Relaxed structures from a DFT study of the reaction AlH(CH3)2* → AlH(CH3)* + CH3* on Al-terminated θ-CuAl2(001) precovered with 21.9 Cu per nm²

They can include metastable forms and reference structures, such as a clean host or a free molecule. Learned potentials proposed many of the starting structures, and made any amorphous part.

A slab (Al64Cu56), relaxed in rev-vdW-DF2 with the first 48 atoms held:
120
Lattice="12.0884 0 0 0 12.0884 0 0 0 27.5" pbc="T T F"
Al 3.979 0.957 6
Al 10.023 0.957 6
Al 0.957 2.065 6
Al 7.001 2.065 6
Al 5.088 3.979 6
Al 11.132 3.979 6
Al 2.065 5.088 6
Al 8.11 5.088 6
Al 3.979 7.001 6
Al 10.023 7.001 6
Al 0.957 8.11 6
Al 7.001 8.11 6
Al 5.088 10.023 6
Al 11.132 10.023 6
Al 2.065 11.132 6
Al 8.11 11.132 6
Cu 0 0 7.218
Cu 6.044 0 7.218
Cu 3.022 3.022 7.218
Cu 9.066 3.022 7.218
Cu 0 6.044 7.218
Cu 6.044 6.044 7.218
Cu 3.022 9.066 7.218
Cu 9.066 9.066 7.218
Al 2.065 0.957 8.435
Al 8.11 0.957 8.435
Al 5.088 2.065 8.435
Al 11.132 2.065 8.435
Al 0.957 3.979 8.435
Al 7.001 3.979 8.435
Al 3.979 5.088 8.435
Al 10.023 5.088 8.435
Al 2.065 7.001 8.435
Al 8.11 7.001 8.435
Al 5.088 8.11 8.435
Al 11.132 8.11 8.435
Al 0.957 10.023 8.435
Al 7.001 10.023 8.435
Al 3.979 11.132 8.435
Al 10.023 11.132 8.435
Cu 0 0 9.653
Cu 6.044 0 9.653
Cu 3.022 3.022 9.653
Cu 9.066 3.022 9.653
Cu 0 6.044 9.653
Cu 6.044 6.044 9.653
Cu 3.022 9.066 9.653
Cu 9.066 9.066 9.653
Al 8.179 5.099 10.728
Al 3.953 0.939 10.802
Al 10.037 0.943 10.847
Al 11.165 3.985 10.761
Al 2.092 5.125 10.808
Al 6.983 8.11 10.787
Al 5.098 10.009 10.837
Al 11.119 10.064 10.763
Al 2.095 11.137 10.833
Al 8.118 11.163 10.831
Al 7.035 2.031 10.884
Al 0.967 2.071 10.853
Al 5.105 3.944 10.859
Al 4.127 7.073 10.855
Al 10.066 7.059 10.942
Al 1.008 8.088 10.906
Cu 0.06 0.013 12.08
Cu 9.108 2.986 12.099
Cu 2.961 3.052 12.101
Cu 6.201 5.903 12.121
Cu 3.074 9.134 12.071
Cu 8.967 9.183 12.087
Cu 6.081 12.04 12.068
Cu 0.043 6.082 12.156
Cu 2.551 6.748 12.707
Cu 11.269 8.602 12.717
Al 4.942 1.868 13.139
Cu 8.583 5.259 13.187
Cu 5.087 8.072 13.163
Al 1.085 10.139 13.235
Al 2.053 1.006 13.343
Al 4.068 11.052 13.301
Al 8.189 0.865 13.351
Al 11.069 1.743 13.359
Al 6.845 3.648 13.372
Al 4.234 5.029 13.383
Al 7.649 7.503 13.352
Al 6.95 10.115 13.378
Al 10.863 4.386 13.459
Al 10.183 10.982 13.485
Al 1.409 4.436 13.636
Al 10.233 6.838 14.077
Al 0.754 7.527 14.235
Cu 6.09 0.049 14.594
Cu 3.245 3.029 14.59
Cu 9.151 2.963 14.582
Cu 2.885 8.78 14.56
Cu 6.209 6.047 14.674
Cu 9.126 8.985 14.668
Cu 0.104 12 14.717
Cu 2.646 6.111 15.128
Cu 2.39 11.181 15.173
Cu 3.962 0.811 15.307
Cu 5.593 2.683 15.348
Cu 9.982 0.766 15.384
Cu 11.708 3.069 15.377
Cu 6.69 8.644 15.365
Cu 8.156 11.137 15.38
Cu 4.772 10.153 15.481
Cu 0.611 9.645 15.646
Cu 1.578 1.583 15.744
Cu 0.073 5.622 15.686
Cu 8.346 6.796 15.732
Cu 7.654 1.536 15.8
Cu 7.435 4.271 15.81
Cu 9.869 4.938 15.799
Cu 4.516 4.817 15.931
Al 4.554 7.51 15.875
Cu 10.506 10.484 15.976
Cu 10.997 7.912 16.116
Cu 1.829 4.037 16.218
Cu 1.458 7.587 16.57
